Relaxed surfaces of Zr4CuO2 (Cmcm)

Miller indices refer to the conventional cell with roughly a = 3.4 Å, b = 11.1 Å, c = 11.4 Å. A slab's termination, or an adsorbate's site, needn't be the most stable one. Unless it was free, the lattice is the bulk crystal's, which may come from another functional.

A (001) slab (2 Cu, 4 O and 8 Zr atoms), relaxed in r2SCAN with the first 5 atoms held:
14
Lattice="3.3948 0 0 1.6974 5.5042 0 0 0 25.6345" pbc="T T F"
Zr 3.395 2.892 11.956
O 1.697 1.374 12.457
Zr 0 0 13.178
O 3.395 4.13 13.899
Zr 1.697 2.612 14.4
Zr 1.697 5.39 7.787
O 1.697 1.333 8.105
Zr 3.395 2.783 8.568
Zr 1.697 0.718 10.334
Cu 1.697 4.094 10.299
Cu 3.395 1.194 15.907
Zr 3.395 4.713 16.062
Zr 1.697 2.549 17.532
O 3.395 3.588 17.965
